Relaxed structures from a DFT study of the aqueous cleavage of the Si-O bond of Si(OSiH3)2(SiH3)-OSiH3 (a cluster model of silicon's native oxide) by water (helped by H3PO4); 3 further explicit waters

They can include metastable forms and fragments. Learned potentials proposed many of the starting structures.

The reactants' complex (23 H, 11 O, 1 P and 5 Si atoms, singlet), relaxed in B3LYP-D4 in a continuum of water:
40
pbc="F F F"
Si 3.378 1.746 0.711
O 2.19 0.972 1.546
Si 0.743 0.584 2.153
Si 0.784 0.569 4.487
O -0.364 1.659 1.561
Si -1.748 2.444 2.076
O 0.319 -0.895 1.575
Si 1.084 -2.3 1.108
O -0.317 -0.513 -5.071
O 0.047 1.685 -3.392
P -0.143 1.251 -1.985
O 0.343 2.397 -1.006
O -1.651 0.958 -1.677
O 0.689 0.001 -1.545
O -2.188 -0.792 0.093
O -2.173 -3.011 -1.55
O 0.112 -2.097 -2.86
H 3.04 3.182 0.58
H 3.521 1.133 -0.628
H 4.64 1.594 1.47
H 1.725 -0.487 4.939
H -0.572 0.277 5.017
H 1.238 1.887 5
H -1.531 2.923 3.46
H -2.892 1.509 2.033
H -1.959 3.577 1.151
H 0.13 -3.058 0.274
H 1.436 -3.077 2.319
H 2.31 -1.98 0.344
H -1.213 -0.482 -5.439
H -1.407 -0.86 0.674
H 0.469 -0.878 -2.048
H -2.207 -1.632 -0.424
H -0.22 0.326 -4.563
H -1.856 0.27 -0.933
H 0.112 2.231 -0.061
H -2.033 -3.87 -1.119
H -2.982 -3.121 -2.074
H -0.131 -1.667 -3.716
H -0.723 -2.456 -2.481

The products' complex (23 H, 11 O, 1 P and 5 Si atoms, singlet), relaxed in B3LYP-D4 in a continuum of water:
40
pbc="F F F"
Si 2.187 0.884 -0.379
O 2.087 -0.421 0.616
Si 1.517 -1.804 1.25
Si 3.087 -2.664 2.747
O 1.193 -2.897 0.09
Si 0.936 -3.346 -1.475
O -0.598 0.994 2.563
Si 0.357 2.3 2.931
O -1.41 3.243 -0.779
O -3.358 -0.62 -1.284
P -2.087 -0.395 -0.406
O -2.137 0.861 0.41
O -2.035 -1.704 0.447
O -0.812 -0.449 -1.326
O -0.785 1.663 -2.861
O 0.068 -1.507 1.993
O -3.37 0.846 -3.393
H 3.474 1.564 -0.103
H 1.073 1.818 -0.108
H 2.15 0.449 -1.793
H 2.597 -3.933 3.346
H 3.336 -1.687 3.84
H 4.371 -2.932 2.046
H 1.663 -4.618 -1.701
H 1.455 -2.312 -2.399
H -0.51 -3.562 -1.703
H 0.149 2.647 4.357
H -0.004 3.451 2.068
H 1.783 1.949 2.727
H -1.265 -1.724 1.099
H -0.662 3.599 -0.276
H -0.895 2.383 -2.183
H -1.186 1.02 1.756
H -3.423 -0.025 -2.12
H -1.684 2.435 -0.283
H -0.027 1.901 -3.416
H -0.706 0.345 -1.945
H -0.099 -0.588 2.347
H -2.461 1.228 -3.364
H -3.971 1.605 -3.336

An intermediate (23 H, 11 O, 1 P and 5 Si atoms, singlet), relaxed in B3LYP-D4 in a continuum of water:
40
pbc="F F F"
Si 2.16 1.17 -3.628
O 0.854 1.198 -2.619
Si 0.409 0.938 -1.056
Si -0.585 2.691 0.12
O 0.547 -0.569 -0.449
Si 0.36 -2.185 -0.664
O -1.357 0.524 -1.772
Si -1.789 0.621 -3.401
O -1.99 -0.523 2.251
O 1.455 -1.669 2.488
P 1.682 -0.107 2.693
O 2.356 0.037 4.152
O 0.389 0.647 2.645
O 2.784 0.3 1.744
O -0.812 -2.856 3.308
O 2.179 1.278 -0.451
O -2.981 -0.493 -0.181
H 3.071 2.298 -3.321
H 2.889 -0.113 -3.484
H 1.643 1.305 -5.008
H 0.355 3.415 1.011
H -1.747 2.21 0.905
H -1.094 3.657 -0.893
H -0.594 -2.719 0.331
H 1.674 -2.851 -0.511
H -0.16 -2.448 -2.029
H -3.219 0.237 -3.431
H -1.623 2.007 -3.88
H -0.997 -0.327 -4.21
H -1.127 -0.04 2.344
H -3.79 0.039 -0.122
H -0.906 -3.027 4.259
H 1.732 -0.105 4.884
H -1.774 -1.419 2.58
H 2.511 2.191 -0.481
H 0.609 -2.057 2.844
H 2.442 0.866 0.491
H -0.904 -3.723 2.881
H -2.594 -0.509 0.75
H -2.06 0.111 -1.093
